Relaxed structures from a DFT study of Cu on Ga's site at the As core of the 90° Shockley partial in GaAs (F-43m)

They can include metastable forms and reference structures, such as a clean host or a free molecule. Learned potentials proposed many of the starting structures, and made any amorphous part.

The defect in the dipole's cell (As288CuGa287), relaxed in r2SCAN:
576
Lattice="19.6274 -19.6999 0.0151 21.968 19.6999 -0.0305 0 0 16.0337" pbc="T T T"
As 10.98 -10.254 0.022
As 20.326 -6.987 0.002
As 27.201 -6.99 -0.002
Ga 29.502 -6.203 0.018
Ga 8.602 -6.122 0.015
As 8.509 -3.661 0.016
As 22.764 -3.695 -0.001
As 29.562 -3.744 0.012
Ga 3.813 -2.863 0.012
As 18.532 -0.433 -0.001
Ga 1.108 0.428 0.015
As 35.446 2.827 0.002
As 21.141 2.872 -0.004
As 14.356 2.996 -0.008
Ga 16.642 3.748 -0.003
Ga 23.472 3.71 -0.007
Ga 37.758 3.718 -0.015
As 30.598 6.105 0.031
As 16.709 6.183 0.005
As 23.581 6.165 -0.003
Ga 19.003 6.991 -0.003
Ga 25.911 6.978 0.002
Ga 32.937 6.956 -0.001
As 12.131 9.41 -0.015
As 19.023 9.438 0.002
As 25.947 9.44 -0.002
Ga 14.427 10.203 0.025
Ga 21.32 10.267 -0.007
Ga 28.274 10.261 0.01
As 21.282 12.722 -0.011
As 28.25 12.727 -0.007
Ga 16.687 13.463 -0.01
Ga 23.585 13.547 -0.013
As 23.475 16.003 -0.024
Ga 18.849 16.802 -0.021
As 3.455 -0.411 0.068
Ga 7.902 0.415 0.061
Ga 30.584 3.619 0.085
As 14.404 12.642 0.068
Ga 31.871 -3.017 0.216
Ga 13.896 0.612 0.256
As 32.43 -0.627 0.725
Ga 11.636 0.611 1.313
As 34.724 -0.617 1.741
Ga 12.188 -6.062 1.941
As 12.244 -3.575 1.855
As 28.788 -0.476 1.947
Ga 24.325 0.426 1.931
As 10.967 2.93 1.897
Ga 8.699 7.013 1.946
As 16.984 -16.812 2.009
Ga 19.29 -15.975 2.013
As 19.171 -13.528 2.009
As 26.042 -13.503 1.987
Ga 14.475 -12.744 2.013
Ga 21.479 -12.708 2.009
As 14.47 -10.262 2.007
As 21.442 -10.258 2.018
As 28.307 -10.257 1.988
Ga 30.614 -9.51 2.001
Ga 9.819 -9.394 2.029
Ga 16.812 -9.443 2.004
Ga 23.742 -9.437 2.006
As 30.606 -7.082 2.007
As 16.847 -6.971 2.016
As 23.768 -6.982 2.002
As 9.834 -6.901 2.015
Ga 19.187 -6.162 2.003
Ga 26.07 -6.179 2
As 5.026 -3.669 2.024
As 19.309 -3.697 2.015
As 26.165 -3.719 1.997
Ga 35.105 -3.036 2.008
Ga 21.645 -2.863 1.999
Ga 28.467 -2.935 2.012
Ga 14.688 -2.827 1.977
As 21.97 -0.411 1.983
Ga 17.495 0.412 2.025
Ga 39.276 0.438 1.969
As 4.236 2.877 1.996
As 17.716 2.868 2.002
As 24.635 2.874 1.987
Ga 34.156 3.576 2.007
Ga 20.021 3.701 2.002
Ga 27.007 3.671 1.997
Ga 6.489 3.761 1.96
Ga 13.212 3.818 1.972
As 27.086 6.141 2
As 34.101 6.075 1.994
As 13.268 6.236 2.002
As 20.127 6.156 2.002
Ga 29.434 6.944 2.041
Ga 15.573 6.981 2.01
Ga 22.435 6.99 2.002
As 15.58 9.417 2.025
As 22.471 9.448 2
As 29.462 9.432 2.014
Ga 17.87 10.24 2.007
Ga 24.786 10.273 2.001
As 17.832 12.688 2.006
As 24.762 12.735 1.995
Ga 20.117 13.526 1.995
Ga 27.082 13.569 2
As 20.006 15.98 1.983
Ga 22.286 16.82 1.979
As 21.966 19.277 1.982
Ga 32.89 -6.305 2.115
Ga 7.348 -2.799 2.061
As 15.197 -0.409 2.061
Ga 4.642 0.433 2.06
As 31.707 2.772 2.138
As 32.855 -3.873 2.24
As 7.03 -0.344 2.199
Ga 31.031 0.397 2.452
As 11.756 -0.367 3.651
Ga 11.188 -2.763 3.915
As 38.079 -0.427 3.912
Ga 27.643 0.405 3.902
Ga 35.694 0.418 3.878
Ga 9.857 3.806 3.928
As 9.844 6.235 3.944
As 20.44 -16.82 4.017
Ga 22.731 -15.987 4.019
As 15.678 -13.539 4.014
As 22.618 -13.543 4.014
Ga 18.005 -12.715 4.014
Ga 24.907 -12.718 4.008
As 10.983 -10.263 4.026
As 17.972 -10.258 4.013
As 24.869 -10.274 4.008
Ga 27.161 -9.479 3.998
Ga 13.311 -9.395 4.005
Ga 20.294 -9.443 4.011
As 20.328 -6.984 4.009
As 27.158 -7.045 4.005
As 13.33 -6.904 3.984
Ga 29.465 -6.337 4.011
Ga 22.642 -6.161 4.006
Ga 15.691 -6.122 4.019
Ga 8.679 -6.011 4.026
As 29.459 -3.921 4
As 36.238 -3.768 4.031
As 15.783 -3.651 4.029
As 22.759 -3.701 4.003
As 8.7 -3.501 4.029
Ga 3.788 -2.876 4.018
Ga 18.165 -2.858 4.016
Ga 25.072 -2.879 3.998
As 3.45 -0.42 4.018
As 25.344 -0.423 3.972
Ga 1.128 0.43 3.995
Ga 20.87 0.421 4.018
As 28.147 2.829 4.024
As 14.288 2.871 3.96
As 21.153 2.873 4.002
As 35.417 2.86 3.994
As 7.574 2.996 3.988
Ga 16.584 3.683 4.002
Ga 23.485 3.705 3.994
Ga 37.757 3.705 3.977
As 16.681 6.138 4.013
As 23.593 6.167 4
Ga 32.941 6.944 4.008
Ga 12.135 7.017 4.004
Ga 18.981 6.963 4.006
Ga 25.924 6.989 4.001
As 12.13 9.443 4.01
As 19.011 9.415 4.007
As 25.968 9.46 4
Ga 14.438 10.192 4.038
Ga 21.308 10.253 4.005
Ga 28.3 10.3 4.009
As 21.273 12.709 3.999
As 28.309 12.785 3.998
Ga 16.688 13.482 4.018
Ga 23.575 13.535 3.996
As 23.458 15.99 3.986
Ga 18.852 16.821 3.979
As 18.517 -0.41 4.069
Ga 14.06 0.401 4.053
Ga 30.568 3.612 4.132
As 30.595 6.098 4.072
As 14.423 12.621 4.078
Ga 31.667 -3.045 4.243
Ga 8.06 0.61 4.274
As 31.152 -0.64 4.77
Ga 10.316 0.604 5.341
As 28.849 -0.624 5.761
As 34.778 -0.48 5.926
Ga 39.25 0.427 5.927
As 10.941 2.926 5.911
As 16.961 -16.82 6.016
Ga 19.274 -15.986 6.02
As 19.161 -13.535 6.024
As 26.041 -13.5 6.027
Ga 14.512 -12.701 6.021
Ga 21.471 -12.717 6.021
As 21.433 -10.266 6.006
As 28.31 -10.259 6.004
As 14.488 -10.235 6.007
Ga 30.609 -9.485 6.031
Ga 9.819 -9.398 6.03
Ga 16.826 -9.433 6.024
Ga 23.733 -9.448 6.01
As 30.604 -7.055 6.038
As 16.86 -6.97 6.012
As 23.754 -6.996 6.015
As 9.833 -6.906 6.029
Ga 19.197 -6.16 6.019
Ga 26.056 -6.208 6.012
Ga 12.185 -6.064 6.011
As 26.126 -3.759 6.011
As 5.003 -3.697 6.014
As 19.318 -3.7 6.009
As 12.233 -3.572 6.005
Ga 28.423 -3.029 5.985
Ga 21.653 -2.868 6.011
Ga 35.078 -2.944 6.017
Ga 7.314 -2.821 6.014
As 21.981 -0.418 6.015
Ga 4.478 0.431 6.049
Ga 24.301 0.438 5.996
As 4.232 2.886 6.014
As 17.697 2.862 6.012
As 24.617 2.884 6.007
Ga 13.233 3.717 5.973
Ga 20.014 3.689 6.004
Ga 26.974 3.699 6
Ga 34.235 3.692 6.037
Ga 6.497 3.763 6.019
As 20.122 6.149 6.009
As 13.256 6.164 5.993
As 27.074 6.161 6.012
As 34.155 6.153 6.01
Ga 8.704 7.005 5.966
Ga 15.554 6.958 6.018
Ga 22.434 6.979 6.004
Ga 29.419 6.972 6.048
As 15.574 9.4 6.039
As 22.468 9.437 6.006
As 29.456 9.45 6.021
Ga 17.868 10.221 6.012
Ga 24.784 10.259 6.005
As 17.84 12.667 6.01
As 24.753 12.719 5.999
Ga 20.117 13.531 6.001
Ga 27.071 13.546 5.997
As 20.007 15.99 5.988
Ga 22.289 16.83 5.989
As 21.977 19.289 5.964
Ga 32.898 -6.293 6.092
Ga 14.649 -2.798 6.059
As 6.766 -0.406 6.097
Ga 17.331 0.415 6.07
As 32.868 -3.859 6.172
As 14.935 -0.344 6.197
As 31.907 2.824 6.151
Ga 32.55 0.442 6.458
As 10.194 -0.396 7.658
Ga 10.828 -2.789 7.918
As 25.503 -0.421 7.937
Ga 27.895 0.418 7.897
Ga 35.931 0.394 7.881
Ga 9.87 3.776 7.93
As 20.431 -16.817 8.028
Ga 22.719 -15.976 8.03
As 15.681 -13.528 8.029
As 22.612 -13.522 8.035
Ga 18.006 -12.699 8.035
Ga 24.894 -12.67 8.017
As 10.98 -10.254 8.037
As 17.978 -10.244 8.031
As 24.874 -10.23 8.02
Ga 20.319 -9.457 8.032
Ga 13.318 -9.424 8.019
Ga 27.174 -9.438 8.006
As 20.326 -6.985 8.023
As 27.201 -6.99 8.017
As 13.365 -6.949 7.994
Ga 15.725 -6.161 8.033
Ga 22.639 -6.161 8.027
Ga 29.502 -6.203 8.035
Ga 8.603 -6.122 8.034
As 36.229 -3.795 8.004
As 8.509 -3.661 8.035
As 15.837 -3.697 8.017
As 22.764 -3.695 8.018
As 29.562 -3.744 8.028
Ga 3.813 -2.863 8.03
Ga 18.197 -2.884 8.024
Ga 25.08 -2.866 8.011
As 18.532 -0.432 8.02
As 38.228 -0.434 7.964
Ga 1.109 0.429 8.033
Ga 20.853 0.423 8.001
As 35.446 2.828 8.02
As 7.625 2.887 8.002
As 21.141 2.872 8.012
As 28.182 2.857 7.981
As 14.356 2.996 8.01
Ga 16.642 3.748 8.015
Ga 23.472 3.71 8.009
Ga 37.758 3.718 8.005
As 30.598 6.105 8.046
As 9.836 6.207 7.966
As 16.709 6.183 8.023
As 23.581 6.165 8.014
Ga 12.135 6.98 7.995
Ga 19.003 6.992 8.015
Ga 25.911 6.978 8.018
Ga 32.937 6.957 8.015
As 12.131 9.41 8.007
As 19.023 9.438 8.02
As 25.947 9.44 8.015
Ga 14.427 10.203 8.044
Ga 21.32 10.267 8.011
Ga 28.274 10.261 8.027
As 21.282 12.723 8.007
As 28.25 12.727 8.011
Ga 16.687 13.463 8.007
Ga 23.585 13.547 8.004
As 23.475 16.003 7.994
Ga 18.849 16.802 7.996
As 3.456 -0.411 8.088
Ga 7.901 0.415 8.082
Ga 30.584 3.62 8.101
As 14.404 12.642 8.085
Ga 31.871 -3.017 8.232
Ga 13.896 0.612 8.275
As 32.43 -0.628 8.74
Ga 11.634 0.611 9.335
As 34.723 -0.619 9.756
As 12.245 -3.577 9.874
Ga 24.326 0.428 9.948
As 10.967 2.931 9.916
As 16.984 -16.811 10.028
Ga 19.287 -15.961 10.032
As 19.165 -13.516 10.04
As 26.034 -13.496 10.01
Ga 14.467 -12.745 10.035
Ga 21.456 -12.635 10.027
As 14.471 -10.267 10.024
As 28.297 -10.255 10.01
Ga 30.606 -9.51 10.02
Ga 9.82 -9.395 10.046
Ga 23.68 -9.442 10.014
As 30.603 -7.082 10.025
As 16.867 -6.992 10.043
As 23.767 -6.982 10.028
As 9.834 -6.902 10.033
Ga 26.063 -6.178 10.016
Ga 12.189 -6.065 9.965
As 5.026 -3.669 10.042
As 19.316 -3.71 10.036
As 26.167 -3.717 10.015
Ga 35.104 -3.037 10.023
Ga 21.644 -2.861 10.021
Ga 28.467 -2.934 10.028
Ga 14.689 -2.827 10
As 28.789 -0.475 9.964
As 21.971 -0.409 9.998
Ga 17.495 0.412 10.044
Ga 39.275 0.44 9.985
As 4.231 2.885 10.02
As 17.716 2.869 10.021
As 24.635 2.876 10.002
Ga 34.152 3.574 10.024
Ga 20.021 3.7 10.019
Ga 27.008 3.672 10.013
Ga 6.484 3.768 9.979
Ga 13.211 3.819 9.99
As 27.086 6.141 10.016
As 34.095 6.071 10.009
As 13.268 6.236 10.02
As 20.127 6.155 10.019
Ga 8.692 7.015 9.965
Ga 15.573 6.982 10.027
Ga 22.435 6.989 10.019
As 15.58 9.418 10.043
As 22.472 9.448 10.017
As 29.462 9.431 10.031
Ga 17.87 10.241 10.025
Ga 24.787 10.273 10.017
As 17.832 12.689 10.023
As 24.762 12.734 10.012
Ga 20.117 13.527 10.012
Ga 27.081 13.568 10.018
As 20.006 15.981 10
Ga 22.286 16.822 9.997
As 21.965 19.279 9.999
As 21.377 -10.193 10.075
Ga 16.831 -9.475 10.078
Ga 32.887 -6.305 10.132
Ga 19.22 -6.193 10.068
Ga 7.347 -2.797 10.079
As 15.198 -0.408 10.08
Ga 4.64 0.439 10.081
Ga 29.435 6.944 10.057
As 7.026 -0.342 10.219
As 31.705 2.771 10.153
As 32.854 -3.874 10.256
Ga 31.032 0.397 10.468
As 11.759 -0.368 11.669
Ga 11.188 -2.764 11.932
As 38.078 -0.426 11.929
Ga 27.646 0.409 11.919
Ga 35.689 0.413 11.894
Ga 9.854 3.808 11.946
As 20.436 -16.812 12.034
Ga 22.719 -15.957 12.036
As 15.661 -13.555 12.031
As 22.592 -13.509 12.031
Ga 17.966 -12.683 12.031
Ga 24.885 -12.7 12.024
As 10.983 -10.264 12.043
As 18.06 -10.259 12.029
As 24.834 -10.259 12.024
Ga 27.13 -9.479 12.015
Ga 13.314 -9.401 12.022
Cu 20.278 -9.442 12.028
As 20.378 -7.072 12.024
As 27.153 -7.044 12.022
As 13.337 -6.908 12.001
Ga 29.46 -6.338 12.028
Ga 15.706 -6.134 12.036
Ga 22.617 -6.142 12.023
Ga 8.678 -6.011 12.043
As 29.459 -3.921 12.017
As 36.237 -3.767 12.048
As 15.787 -3.658 12.046
As 22.772 -3.685 12.019
As 8.7 -3.5 12.046
Ga 3.787 -2.875 12.035
Ga 18.172 -2.867 12.033
Ga 25.078 -2.868 12.015
As 3.446 -0.419 12.034
As 25.349 -0.416 11.989
Ga 1.127 0.437 12.011
Ga 20.87 0.42 12.035
As 28.148 2.832 12.041
As 14.288 2.873 11.977
As 21.154 2.872 12.019
As 35.409 2.851 12.011
As 7.571 2.999 12.005
Ga 16.584 3.685 12.02
Ga 23.486 3.705 12.011
Ga 37.746 3.698 11.994
As 16.682 6.139 12.029
As 9.84 6.237 11.961
As 23.594 6.167 12.017
Ga 32.94 6.943 12.024
Ga 12.132 7.018 12.021
Ga 18.981 6.963 12.022
Ga 25.925 6.989 12.018
As 12.126 9.444 12.026
As 19.011 9.415 12.024
As 25.969 9.459 12.017
Ga 21.309 10.253 12.021
Ga 28.301 10.299 12.026
As 21.273 12.709 12.016
As 28.308 12.785 12.015
Ga 16.687 13.482 12.035
Ga 23.575 13.535 12.013
As 23.457 15.99 12.003
Ga 18.851 16.823 11.996
As 18.519 -0.415 12.086
Ga 14.061 0.403 12.07
Ga 30.568 3.612 12.149
As 30.594 6.098 12.089
Ga 14.435 10.193 12.055
As 14.422 12.622 12.095
Ga 31.667 -3.046 12.26
Ga 8.059 0.613 12.293
As 31.153 -0.64 12.786
Ga 10.314 0.605 13.353
As 28.85 -0.623 13.777
As 34.778 -0.483 13.945
Ga 39.25 0.429 13.944
As 10.941 2.926 13.926
As 16.961 -16.819 14.031
Ga 19.271 -15.973 14.036
As 19.156 -13.525 14.027
As 26.033 -13.494 14.038
Ga 14.504 -12.703 14.032
Ga 21.45 -12.646 14.039
As 28.299 -10.256 14.015
As 14.49 -10.238 14.024
As 21.369 -10.205 13.982
Ga 16.846 -9.465 13.984
Ga 23.671 -9.454 14.035
Ga 30.601 -9.485 14.046
Ga 9.82 -9.399 14.046
As 16.88 -6.991 14.018
As 23.753 -6.996 14.022
As 9.833 -6.906 14.044
Ga 19.23 -6.194 13.987
Ga 26.049 -6.207 14.028
Ga 12.186 -6.066 14.021
As 26.128 -3.758 14.027
As 5.002 -3.698 14.03
As 19.325 -3.715 14.021
As 12.234 -3.573 14.02
Ga 28.424 -3.028 14.002
Ga 21.653 -2.867 14.022
Ga 35.078 -2.945 14.035
Ga 7.312 -2.818 14.03
As 21.982 -0.416 14.033
Ga 24.302 0.44 14.013
As 4.227 2.893 14.023
As 17.698 2.862 14.028
As 24.618 2.885 14.025
Ga 13.231 3.718 13.988
Ga 20.015 3.689 14.021
Ga 26.975 3.7 14.018
Ga 6.492 3.77 14.034
As 20.123 6.148 14.026
As 13.255 6.164 14.009
As 27.075 6.161 14.03
As 34.15 6.15 14.029
Ga 8.697 7.008 13.981
Ga 15.553 6.959 14.034
Ga 22.434 6.978 14.021
As 22.469 9.437 14.023
As 29.456 9.449 14.039
Ga 17.868 10.222 14.028
Ga 24.784 10.259 14.021
As 17.84 12.668 14.026
As 24.753 12.719 14.015
Ga 20.117 13.532 14.018
Ga 27.07 13.546 14.013
As 20.007 15.99 14.005
Ga 22.289 16.831 14.005
As 21.977 19.29 13.979
As 30.601 -7.055 14.055
Ga 32.896 -6.293 14.109
Ga 14.65 -2.798 14.07
As 6.762 -0.404 14.112
Ga 4.475 0.436 14.063
Ga 17.332 0.415 14.085
Ga 34.232 3.69 14.054
Ga 29.419 6.972 14.065
As 15.574 9.4 14.055
As 32.866 -3.859 14.189
As 14.936 -0.344 14.212
As 31.905 2.822 14.169
Ga 32.55 0.441 14.476
As 10.194 -0.395 15.67
Ga 10.827 -2.788 15.93
Ga 27.895 0.417 15.913
Ga 35.931 0.393 15.899
Ga 9.869 3.776 15.945
As 20.431 -16.818 16.04
Ga 22.719 -15.976 16.041
As 15.681 -13.528 16.041
As 22.613 -13.524 16.032
Ga 18.007 -12.699 16.037
Ga 24.895 -12.67 16.033
As 17.979 -10.244 16.034
As 24.874 -10.23 16.029
Ga 20.321 -9.459 16.028
Ga 13.319 -9.424 16.026
Ga 27.175 -9.438 16.023
As 13.365 -6.949 16.005
Ga 15.725 -6.161 16.018
Ga 22.639 -6.162 16.026
As 36.229 -3.795 16.022
As 15.837 -3.697 16.026
Ga 18.198 -2.885 16.028
Ga 25.08 -2.866 16.024
As 25.503 -0.422 15.954
As 38.228 -0.435 15.981
Ga 20.853 0.423 16.018
As 7.625 2.887 16.014
As 28.182 2.857 15.999
As 9.836 6.208 15.978
Ga 12.134 6.98 16.01
